Relaxed structures: Fm-3m YH2(111) on Fm-3m Al(100)

10 cells of YH2(111) on 15 of Al(100), with [1-21] along [01-3]; the film is strained by +2.8% and −1.1% in the plane and −0.1% along its normal. The learned potential PET-MAD placed the film on the substrate, for up to three pairs of terminations. DFT then relaxed up to 6 Å on each side of the interface, with the rest of the substrate held and the rest of the film rigid, and the same atoms of each slab alone.

The interface (90 Al, 80 H and 40 Y atoms), relaxed in r2SCAN+rVV10:
210
Lattice="2.8127 5.6254 0 -16.8762 8.4381 0 0 0 35.84" pbc="T T F"
Al -1.409 1.403 6.561
Al -7.034 4.216 6.561
Al -4.221 4.216 6.561
Al -1.409 4.216 6.561
Al 1.404 4.216 6.561
Al -12.659 7.028 6.561
Al -9.847 7.028 6.561
Al -7.034 7.028 6.561
Al -4.221 7.028 6.561
Al -1.409 7.028 6.561
Al -15.472 9.841 6.561
Al -12.659 9.841 6.561
Al -9.847 9.841 6.561
Al -7.034 9.841 6.561
Al -12.659 12.654 6.561
Al -2.815 2.811 8.591
Al -0.002 2.811 8.591
Al -8.441 5.624 8.591
Al -5.628 5.624 8.591
Al -2.815 5.624 8.591
Al -0.003 5.624 8.591
Al 2.81 5.624 8.591
Al -14.066 8.436 8.591
Al -11.253 8.436 8.591
Al -8.441 8.436 8.591
Al -5.628 8.436 8.591
Al -2.815 8.436 8.591
Al -14.066 11.249 8.591
Al -11.253 11.249 8.591
Al -8.441 11.249 8.591
Al -1.407 1.406 10.605
Al -7.032 4.219 10.605
Al -4.219 4.219 10.605
Al -1.407 4.219 10.605
Al 1.406 4.219 10.605
Al -12.657 7.032 10.605
Al -9.845 7.031 10.605
Al -7.032 7.031 10.605
Al -4.219 7.031 10.605
Al -1.407 7.031 10.605
Al -15.47 9.844 10.605
Al -12.657 9.844 10.605
Al -9.845 9.844 10.605
Al -7.032 9.844 10.605
Al -12.657 12.657 10.605
Al -0.007 0.037 12.588
Al -5.625 2.813 12.636
Al -2.828 2.822 12.62
Al -0.006 2.838 12.615
Al -8.439 5.593 12.608
Al -5.622 5.616 12.632
Al -2.823 5.638 12.627
Al -0.01 5.634 12.62
Al -14.072 8.425 12.564
Al -11.241 8.444 12.566
Al -8.429 8.399 12.588
Al -5.63 8.421 12.625
Al -11.255 11.246 12.577
Al -8.423 11.237 12.572
Al -14.073 11.264 12.567
Al -12.625 7.021 14.496
Al -12.685 9.841 14.511
Al -9.806 9.806 14.522
Al -12.677 12.693 14.54
Al -1.42 1.411 14.604
Al -7.049 4.202 14.637
Al 1.441 4.235 14.58
Al -1.436 4.251 14.627
Al -9.855 6.984 14.578
Al -7.059 7.025 14.622
Al -7.066 9.824 14.608
Al -15.444 9.878 14.566
Al -4.229 4.216 14.671
Al -4.241 7.005 14.659
Al -1.418 7.062 14.657
Al -11.242 11.226 16.299
Al -11.285 8.479 16.441
Al 0.085 2.862 16.479
Al -14.006 8.339 16.488
Al -8.592 5.581 16.58
Al 0.098 5.571 16.593
Al -5.774 8.405 16.633
Al -16.761 8.557 16.581
Al -13.945 11.247 16.639
Al -2.772 2.763 16.695
Al -5.645 2.854 16.663
Al -5.694 5.621 16.683
Al -2.812 5.662 16.665
Al -8.568 8.416 16.653
Al -8.567 11.3 16.711
H -8.957 11.447 18.863
H -5.325 6.087 19.139
H -8.664 7.854 19.118
H -12.106 9.466 19.125
H -1.992 4.411 19.239
H 1.056 6.339 19.236
H -12.435 13.125 19.204
H 1.313 2.688 19.252
Y -4.12 4.322 19.283
Y 2.261 4.564 19.331
Y -1.077 6.331 19.332
Y -10.813 7.72 19.336
H -2.27 8.081 19.274
Y -14.305 9.41 19.329
Y -7.658 9.724 19.315
H -5.54 9.793 19.285
Y -11.181 11.384 19.298
Y -0.827 2.606 19.359
Y -7.437 6.09 19.355
Y -4.375 7.973 19.365
H -9.614 5.985 20.145
H -13.008 7.617 20.121
H -9.892 9.639 20.11
H 0.418 0.835 20.161
H -2.936 2.558 20.176
H -6.247 4.268 20.156
H 0.137 4.509 20.166
H -3.202 6.203 20.164
H -6.513 7.939 20.165
H -13.328 11.264 20.155
H -0.773 2.634 21.629
H -4.125 4.324 21.592
H -7.496 6.03 21.62
H -1.052 6.291 21.611
H -10.872 7.733 21.606
H -4.399 8 21.627
H -14.268 9.38 21.604
H -7.762 9.692 21.597
H -11.174 11.368 21.595
H -14.551 13.036 21.608
Y -2.916 2.567 22.428
Y -6.264 4.273 22.414
Y 0.187 4.534 22.422
Y -9.651 5.965 22.408
Y -3.192 6.221 22.422
Y -13.014 7.63 22.397
Y -6.556 7.926 22.42
Y -16.409 9.31 22.42
Y -9.915 9.626 22.386
Y -13.309 11.281 22.416
H -1.96 4.464 23.1
H -5.33 6.168 23.106
H 1.133 6.432 23.101
H -8.7 7.861 23.102
H -2.245 8.124 23.101
H -12.067 9.531 23.093
H -5.606 9.825 23.099
H -15.458 11.21 23.099
H -8.974 11.513 23.105
H -12.355 13.18 23.095
H -2.892 2.591 24.621
H -6.267 4.279 24.621
H 0.202 4.56 24.621
H -9.642 5.966 24.621
H -3.173 6.248 24.621
H -13.018 7.654 24.621
H -6.548 7.935 24.621
H -16.393 9.342 24.621
H -9.924 9.623 24.621
H -13.299 11.311 24.621
Y -1.947 4.483 25.359
Y -5.322 6.171 25.359
Y 1.147 6.452 25.359
Y -8.697 7.859 25.359
Y -2.228 8.14 25.359
Y -12.072 9.546 25.359
Y -5.603 9.827 25.359
Y -15.448 11.234 25.359
Y -8.978 11.515 25.359
Y -12.354 13.203 25.359
H -0.717 2.721 26.119
H -4.092 4.409 26.119
H -7.467 6.096 26.119
H -0.998 6.378 26.119
H -10.843 7.784 26.119
H -4.373 8.065 26.119
H -14.218 9.472 26.119
H -7.749 9.753 26.119
H -11.124 11.441 26.119
H -14.499 13.128 26.119
H -1.663 0.839 27.653
H -5.039 2.526 27.653
H -8.414 4.214 27.653
H -1.945 4.495 27.653
H -11.789 5.902 27.653
H -5.32 6.183 27.653
H -15.164 7.589 27.653
H -8.695 7.871 27.653
H -12.07 9.558 27.653
H -15.446 11.246 27.653
Y -0.711 2.73 28.317
Y -4.086 4.418 28.317
Y -7.461 6.106 28.317
Y -0.992 6.387 28.317
Y -10.837 7.793 28.317
Y -4.367 8.074 28.317
Y -14.212 9.481 28.317
Y -7.743 9.762 28.317
Y -11.118 11.45 28.317
Y -14.493 13.137 28.317
H -2.857 2.653 29.239
H -6.232 4.341 29.239
H 0.237 4.622 29.239
H -9.607 6.028 29.239
H -3.138 6.31 29.239
H -12.982 7.716 29.239
H -6.513 7.997 29.239
H -16.358 9.403 29.239
H -9.888 9.685 29.239
H -13.264 11.372 29.239

The strained slab of Fm-3m YH2(111) alone (80 H and 40 Y atoms), relaxed in r2SCAN+rVV10:
120
Lattice="2.8127 5.6254 0 -16.8762 8.4381 0 0 0 24" pbc="T T F"
H -1.999 4.394 6.68
H -5.375 6.082 6.68
H 1.095 6.363 6.68
H -8.75 7.769 6.68
H -2.281 8.051 6.68
H -12.125 9.457 6.68
H -5.656 9.738 6.68
H -15.5 11.145 6.68
H -9.031 11.426 6.68
H -12.406 13.113 6.68
Y -0.775 2.625 7.611
Y -4.15 4.312 7.611
Y -7.525 6 7.611
Y -1.056 6.281 7.611
Y -10.9 7.688 7.611
Y -4.431 7.969 7.611
Y -14.276 9.375 7.611
Y -7.806 9.656 7.611
Y -11.182 11.344 7.611
Y -14.557 13.032 7.611
H -2.919 2.556 8.22
H -6.294 4.244 8.22
H 0.175 4.525 8.22
H -9.669 5.931 8.22
H -3.2 6.213 8.22
H -13.044 7.619 8.22
H -6.575 7.9 8.22
H -16.42 9.306 8.22
H -9.95 9.588 8.22
H -13.326 11.275 8.22
H -0.764 2.646 9.77
H -4.139 4.334 9.77
H -7.514 6.021 9.77
H -1.045 6.303 9.77
H -10.89 7.709 9.77
H -4.42 7.99 9.77
H -14.265 9.397 9.77
H -7.796 9.678 9.77
H -11.171 11.366 9.77
H -14.546 13.053 9.77
Y -2.908 2.576 10.505
Y -6.284 4.264 10.505
Y 0.185 4.545 10.504
Y -9.659 5.952 10.505
Y -3.19 6.233 10.505
Y -13.034 7.639 10.505
Y -6.565 7.92 10.505
Y -16.409 9.327 10.505
Y -9.94 9.608 10.504
Y -13.316 11.296 10.505
H -1.961 4.471 11.263
H -5.336 6.159 11.263
H 1.133 6.44 11.263
H -8.712 7.846 11.263
H -2.243 8.128 11.263
H -12.087 9.534 11.263
H -5.618 9.815 11.263
H -15.462 11.222 11.263
H -8.993 11.503 11.263
H -12.368 13.191 11.263
H -2.903 2.588 12.747
H -6.278 4.275 12.747
H 0.191 4.557 12.747
H -9.653 5.963 12.747
H -3.184 6.244 12.747
H -13.028 7.651 12.747
H -6.559 7.932 12.747
H -16.404 9.338 12.747
H -9.934 9.62 12.747
H -13.31 11.307 12.747
Y -1.957 4.48 13.485
Y -5.333 6.168 13.485
Y 1.137 6.449 13.485
Y -8.708 7.855 13.485
Y -2.239 8.136 13.485
Y -12.083 9.543 13.485
Y -5.614 9.824 13.485
Y -15.458 11.23 13.485
Y -8.989 11.512 13.485
Y -12.364 13.199 13.485
H -0.728 2.718 14.244
H -4.103 4.405 14.244
H -7.478 6.093 14.244
H -1.009 6.374 14.244
H -10.853 7.781 14.244
H -4.384 8.062 14.244
H -14.229 9.468 14.244
H -7.759 9.749 14.244
H -11.135 11.437 14.244
H -14.51 13.125 14.244
H -1.955 4.492 15.778
H -5.331 6.18 15.778
H 1.138 6.461 15.778
H -8.706 7.867 15.778
H -2.237 8.148 15.778
H -12.081 9.555 15.778
H -5.612 9.836 15.778
H -15.456 11.242 15.778
H -8.987 11.524 15.778
H -12.362 13.211 15.778
Y -0.722 2.727 16.443
Y -4.097 4.415 16.443
Y -7.472 6.102 16.443
Y -1.003 6.383 16.443
Y -10.847 7.79 16.443
Y -4.378 8.071 16.443
Y -14.223 9.477 16.443
Y -7.753 9.759 16.443
Y -11.129 11.446 16.443
Y -14.504 13.134 16.443
H -2.867 2.65 17.365
H -6.243 4.337 17.365
H 0.227 4.619 17.365
H -9.618 6.025 17.365
H -3.149 6.306 17.365
H -12.993 7.712 17.365
H -6.524 7.994 17.365
H -16.368 9.4 17.365
H -9.899 9.681 17.365
H -13.274 11.369 17.365
